Relaxed structures from a DFT study of AlHI adsorbed on Al-terminated Al3Ta(110)

They can include metastable forms and reference structures, such as a clean host or a free molecule. Learned potentials proposed many of the starting structures, and made any amorphous part.

A slab (Al67HITa18), relaxed in rev-vdW-DF2 with the first 48 atoms held:
87
Lattice="10.8783 0 0 -2.7196 12.8247 0 0 0 25" pbc="T T F"
Al 1.36 2.138 6
Al 4.079 2.138 6
Al 6.799 2.138 6
Al 9.518 2.138 6
Al -1.36 6.412 6
Al 1.36 6.412 6
Al 4.079 6.412 6
Al 6.799 6.412 6
Al -1.36 10.687 6
Al 1.36 10.687 6
Al 4.079 10.687 6
Al 6.799 10.687 6
Al 0 0 7.36
Ta 2.72 0 7.36
Al 5.439 0 7.36
Ta 8.159 0 7.36
Ta 0 4.275 7.36
Al 2.72 4.275 7.36
Ta 5.439 4.275 7.36
Al 8.159 4.275 7.36
Al 0 8.55 7.36
Ta 2.72 8.55 7.36
Al 5.439 8.55 7.36
Ta 8.159 8.55 7.36
Al 1.36 2.138 8.72
Al 4.079 2.138 8.72
Al 6.799 2.138 8.72
Al 9.518 2.138 8.72
Al -1.36 6.412 8.72
Al 1.36 6.412 8.72
Al 4.079 6.412 8.72
Al 6.799 6.412 8.72
Al -1.36 10.687 8.72
Al 1.36 10.687 8.72
Al 4.079 10.687 8.72
Al 6.799 10.687 8.72
Ta 0 0 10.079
Al 2.72 0 10.079
Ta 5.439 0 10.079
Al 8.159 0 10.079
Al 0 4.275 10.079
Ta 2.72 4.275 10.079
Al 5.439 4.275 10.079
Ta 8.159 4.275 10.079
Ta 0 8.55 10.079
Al 2.72 8.55 10.079
Ta 5.439 8.55 10.079
Al 8.159 8.55 10.079
Al 1.36 2.139 11.416
Al 4.079 2.139 11.411
Al 6.801 2.131 11.398
Al 9.519 2.136 11.414
Al -1.357 6.415 11.411
Al 1.363 6.418 11.405
Al 4.082 6.417 11.431
Al 6.795 6.405 11.414
Al -1.362 10.689 11.411
Al 1.356 10.688 11.414
Al 4.079 10.684 11.415
Al 6.799 10.69 11.413
Ta 0.003 4.276 12.782
Ta 5.447 4.26 12.779
Ta 2.705 8.548 12.789
Ta 8.155 8.557 12.784
Ta -0.004 12.821 12.789
Ta 5.443 12.821 12.79
Al 0.001 0.002 13.01
Al 2.719 4.307 12.981
Al 8.172 4.274 12.977
Al -0.012 8.558 13.001
Al 5.432 8.552 13.026
Al 2.721 12.817 13.022
Al 4.051 2.102 14.041
Al 6.826 2.115 14.033
Al 1.313 6.428 14.032
Al 6.822 6.445 14.041
Al 1.358 2.146 14.06
Al 9.527 2.138 14.055
Al 9.51 6.411 14.056
Al -1.361 10.689 14.052
Al 1.359 10.681 14.053
Al 4.075 10.685 14.058
Al 6.796 10.688 14.053
Al 4.012 6.495 14.175
Al 5.203 4.503 15.385
H 4.094 5.787 15.841
I 6.242 3.622 17.516

A slab (Al67HITa18), relaxed in rev-vdW-DF2 with the first 48 atoms held:
87
Lattice="10.8783 0 0 -2.7196 12.8247 0 0 0 25" pbc="T T F"
Al 1.36 2.138 6
Al 4.079 2.138 6
Al 6.799 2.138 6
Al 9.518 2.138 6
Al -1.36 6.412 6
Al 1.36 6.412 6
Al 4.079 6.412 6
Al 6.799 6.412 6
Al -1.36 10.687 6
Al 1.36 10.687 6
Al 4.079 10.687 6
Al 6.799 10.687 6
Al 0 0 7.36
Ta 2.72 0 7.36
Al 5.439 0 7.36
Ta 8.159 0 7.36
Ta 0 4.275 7.36
Al 2.72 4.275 7.36
Ta 5.439 4.275 7.36
Al 8.159 4.275 7.36
Al 0 8.55 7.36
Ta 2.72 8.55 7.36
Al 5.439 8.55 7.36
Ta 8.159 8.55 7.36
Al 1.36 2.138 8.72
Al 4.079 2.138 8.72
Al 6.799 2.138 8.72
Al 9.518 2.138 8.72
Al -1.36 6.412 8.72
Al 1.36 6.412 8.72
Al 4.079 6.412 8.72
Al 6.799 6.412 8.72
Al -1.36 10.687 8.72
Al 1.36 10.687 8.72
Al 4.079 10.687 8.72
Al 6.799 10.687 8.72
Ta 0 0 10.079
Al 2.72 0 10.079
Ta 5.439 0 10.079
Al 8.159 0 10.079
Al 0 4.275 10.079
Ta 2.72 4.275 10.079
Al 5.439 4.275 10.079
Ta 8.159 4.275 10.079
Ta 0 8.55 10.079
Al 2.72 8.55 10.079
Ta 5.439 8.55 10.079
Al 8.159 8.55 10.079
Al 1.358 2.145 11.414
Al 4.081 2.135 11.411
Al 6.801 2.132 11.404
Al 9.522 2.133 11.432
Al 1.36 6.419 11.398
Al 4.081 6.414 11.414
Al 6.8 6.412 11.417
Al 9.517 6.41 11.411
Al -1.361 10.687 11.417
Al 1.359 10.687 11.413
Al 4.077 10.685 11.412
Al 6.797 10.689 11.412
Ta 2.716 -0.001 12.781
Ta 0.008 4.29 12.777
Ta 5.443 4.274 12.783
Ta 2.723 8.554 12.79
Ta 8.154 8.554 12.79
Ta 5.424 12.821 12.79
Al 8.158 4.242 12.98
Al 2.734 4.276 12.976
Al 5.44 8.548 13.011
Al 0.001 8.557 13.023
Al 2.705 12.816 13.001
Al 8.154 12.823 13.026
Al 1.381 2.108 14.042
Al 6.754 2.121 14.032
Al 1.389 6.436 14.032
Al 9.49 6.445 14.043
Al 4.077 10.692 14.05
Al 4.071 2.14 14.057
Al 4.088 6.411 14.055
Al 6.796 6.403 14.061
Al -1.361 10.689 14.057
Al 1.355 10.687 14.056
Al 6.796 10.69 14.056
Al 9.449 2.054 14.175
Al -0.238 4.05 15.385
H 9.53 2.768 15.84
I 0.8 4.932 17.519

A slab (Al67HITa18), relaxed in rev-vdW-DF2 with the first 48 atoms held:
87
Lattice="10.8783 0 0 -2.7196 12.8247 0 0 0 25" pbc="T T F"
Al 1.36 2.138 6
Al 4.079 2.138 6
Al 6.799 2.138 6
Al 9.518 2.138 6
Al -1.36 6.412 6
Al 1.36 6.412 6
Al 4.079 6.412 6
Al 6.799 6.412 6
Al -1.36 10.687 6
Al 1.36 10.687 6
Al 4.079 10.687 6
Al 6.799 10.687 6
Al 0 0 7.36
Ta 2.72 0 7.36
Al 5.439 0 7.36
Ta 8.159 0 7.36
Ta 0 4.275 7.36
Al 2.72 4.275 7.36
Ta 5.439 4.275 7.36
Al 8.159 4.275 7.36
Al 0 8.55 7.36
Ta 2.72 8.55 7.36
Al 5.439 8.55 7.36
Ta 8.159 8.55 7.36
Al 1.36 2.138 8.72
Al 4.079 2.138 8.72
Al 6.799 2.138 8.72
Al 9.518 2.138 8.72
Al -1.36 6.412 8.72
Al 1.36 6.412 8.72
Al 4.079 6.412 8.72
Al 6.799 6.412 8.72
Al -1.36 10.687 8.72
Al 1.36 10.687 8.72
Al 4.079 10.687 8.72
Al 6.799 10.687 8.72
Ta 0 0 10.079
Al 2.72 0 10.079
Ta 5.439 0 10.079
Al 8.159 0 10.079
Al 0 4.275 10.079
Ta 2.72 4.275 10.079
Al 5.439 4.275 10.079
Ta 8.159 4.275 10.079
Ta 0 8.55 10.079
Al 2.72 8.55 10.079
Ta 5.439 8.55 10.079
Al 8.159 8.55 10.079
Al 1.361 2.138 11.395
Al 4.082 2.141 11.408
Al 6.8 2.139 11.419
Al 9.513 2.137 11.423
Al -1.357 6.409 11.418
Al 1.362 6.412 11.413
Al 4.082 6.413 11.415
Al 6.806 6.41 11.42
Al -1.362 10.683 11.412
Al 1.358 10.684 11.416
Al 4.079 10.685 11.393
Al 6.796 10.694 11.463
Ta 8.139 0.016 12.716
Ta 0.017 4.265 12.793
Ta 5.442 4.264 12.801
Ta 2.721 8.543 12.79
Ta 8.172 8.544 12.792
Ta -0.004 12.822 12.777
Al 10.865 0.002 12.941
Al 5.432 0.006 12.969
Al 2.73 4.284 12.996
Al 0.004 8.547 13.014
Al 5.447 8.563 13.033
Al 8.161 4.242 13.063
Al 1.395 2.141 14.019
Al 4.082 2.133 14.042
Al 4.061 10.68 14.02
Al 6.788 2.092 14.106
Al 9.577 2.154 14.134
Al -1.358 6.407 14.058
Al 1.36 6.401 14.052
Al 4.09 6.408 14.053
Al 6.808 6.407 14.06
Al -1.354 10.693 14.064
Al 1.361 10.696 14.059
Al 6.824 10.658 14.199
Al 8.597 0.043 15.393
H 9.686 1.343 15.785
I 6.643 0.888 16.975

A slab (Al67HITa18), relaxed in rev-vdW-DF2 with the first 48 atoms held:
87
Lattice="10.8783 0 0 -2.7196 12.8247 0 0 0 25" pbc="T T F"
Al 1.36 2.138 6
Al 4.079 2.138 6
Al 6.799 2.138 6
Al 9.518 2.138 6
Al -1.36 6.412 6
Al 1.36 6.412 6
Al 4.079 6.412 6
Al 6.799 6.412 6
Al -1.36 10.687 6
Al 1.36 10.687 6
Al 4.079 10.687 6
Al 6.799 10.687 6
Al 0 0 7.36
Ta 2.72 0 7.36
Al 5.439 0 7.36
Ta 8.159 0 7.36
Ta 0 4.275 7.36
Al 2.72 4.275 7.36
Ta 5.439 4.275 7.36
Al 8.159 4.275 7.36
Al 0 8.55 7.36
Ta 2.72 8.55 7.36
Al 5.439 8.55 7.36
Ta 8.159 8.55 7.36
Al 1.36 2.138 8.72
Al 4.079 2.138 8.72
Al 6.799 2.138 8.72
Al 9.518 2.138 8.72
Al -1.36 6.412 8.72
Al 1.36 6.412 8.72
Al 4.079 6.412 8.72
Al 6.799 6.412 8.72
Al -1.36 10.687 8.72
Al 1.36 10.687 8.72
Al 4.079 10.687 8.72
Al 6.799 10.687 8.72
Ta 0 0 10.079
Al 2.72 0 10.079
Ta 5.439 0 10.079
Al 8.159 0 10.079
Al 0 4.275 10.079
Ta 2.72 4.275 10.079
Al 5.439 4.275 10.079
Ta 8.159 4.275 10.079
Ta 0 8.55 10.079
Al 2.72 8.55 10.079
Ta 5.439 8.55 10.079
Al 8.159 8.55 10.079
Al 1.356 2.135 11.412
Al 4.082 2.134 11.398
Al 6.798 2.141 11.421
Al 9.516 2.137 11.417
Al 1.357 6.413 11.412
Al 4.081 6.407 11.405
Al 6.797 6.417 11.419
Al 9.516 6.415 11.401
Al -1.361 10.688 11.411
Al 1.357 10.688 11.411
Al 4.08 10.689 11.417
Al 6.798 10.688 11.415
Ta -0.005 4.276 12.783
Ta 5.43 4.287 12.797
Ta 8.167 8.546 12.783
Ta 2.715 8.555 12.78
Ta -0.008 12.817 12.784
Ta 5.437 12.823 12.79
Al 2.7 4.265 12.972
Al 8.157 4.295 12.988
Al 5.447 8.546 13.024
Al 0.005 8.559 13
Al 2.721 12.812 13.014
Al 8.151 12.822 13.014
Al 4.042 2.079 14.025
Al -1.337 6.428 14.027
Al 4.033 6.466 14.025
Al -1.367 10.679 14.049
Al 1.34 2.135 14.054
Al 6.808 2.116 14.064
Al 9.513 2.146 14.062
Al 1.349 6.412 14.059
Al 6.841 6.448 14.13
Al 1.357 10.69 14.053
Al 4.079 10.687 14.057
Al 6.798 10.679 14.057
Al 5.14 4.301 15.464
H 4.138 3.71 16.572
I 6.88 5.794 16.915

A slab (Al67HITa18), relaxed in rev-vdW-DF2 with the first 48 atoms held:
87
Lattice="10.8783 0 0 -2.7196 12.8247 0 0 0 25" pbc="T T F"
Al 1.36 2.138 6
Al 4.079 2.138 6
Al 6.799 2.138 6
Al 9.518 2.138 6
Al -1.36 6.412 6
Al 1.36 6.412 6
Al 4.079 6.412 6
Al 6.799 6.412 6
Al -1.36 10.687 6
Al 1.36 10.687 6
Al 4.079 10.687 6
Al 6.799 10.687 6
Al 0 0 7.36
Ta 2.72 0 7.36
Al 5.439 0 7.36
Ta 8.159 0 7.36
Ta 0 4.275 7.36
Al 2.72 4.275 7.36
Ta 5.439 4.275 7.36
Al 8.159 4.275 7.36
Al 0 8.55 7.36
Ta 2.72 8.55 7.36
Al 5.439 8.55 7.36
Ta 8.159 8.55 7.36
Al 1.36 2.138 8.72
Al 4.079 2.138 8.72
Al 6.799 2.138 8.72
Al 9.518 2.138 8.72
Al -1.36 6.412 8.72
Al 1.36 6.412 8.72
Al 4.079 6.412 8.72
Al 6.799 6.412 8.72
Al -1.36 10.687 8.72
Al 1.36 10.687 8.72
Al 4.079 10.687 8.72
Al 6.799 10.687 8.72
Ta 0 0 10.079
Al 2.72 0 10.079
Ta 5.439 0 10.079
Al 8.159 0 10.079
Al 0 4.275 10.079
Ta 2.72 4.275 10.079
Al 5.439 4.275 10.079
Ta 8.159 4.275 10.079
Ta 0 8.55 10.079
Al 2.72 8.55 10.079
Ta 5.439 8.55 10.079
Al 8.159 8.55 10.079
Al 1.357 2.143 11.404
Al 4.078 2.14 11.411
Al 6.801 2.13 11.414
Al 9.515 2.142 11.432
Al -1.357 6.41 11.412
Al 1.362 6.415 11.412
Al 4.08 6.412 11.413
Al 6.8 6.413 11.417
Al -1.361 10.688 11.417
Al 1.358 10.686 11.414
Al 4.079 10.681 11.398
Al 6.8 10.69 11.411
Ta 2.715 0.001 12.783
Ta 0.015 4.278 12.789
Ta 5.443 4.276 12.781
Ta 2.717 8.545 12.79
Ta 8.163 8.545 12.79
Ta 5.431 12.81 12.778
Al 0 0.033 12.982
Al 2.734 4.283 13.001
Al 8.164 4.276 13.026
Al 5.438 8.542 13.023
Al -0.001 8.551 13.011
Al 2.705 12.823 12.976
Al 1.404 2.154 14.032
Al 6.778 2.167 14.042
Al 1.362 6.407 14.05
Al 4.05 10.663 14.032
Al 6.827 10.653 14.043
Al 4.087 2.135 14.057
Al -1.357 6.41 14.055
Al 4.083 6.413 14.056
Al 6.8 6.411 14.057
Al -1.357 10.696 14.061
Al 1.351 10.688 14.055
Al 9.588 2.222 14.176
Al 8.398 0.225 15.386
H 9.508 1.515 15.839
I 4.659 12.178 17.531
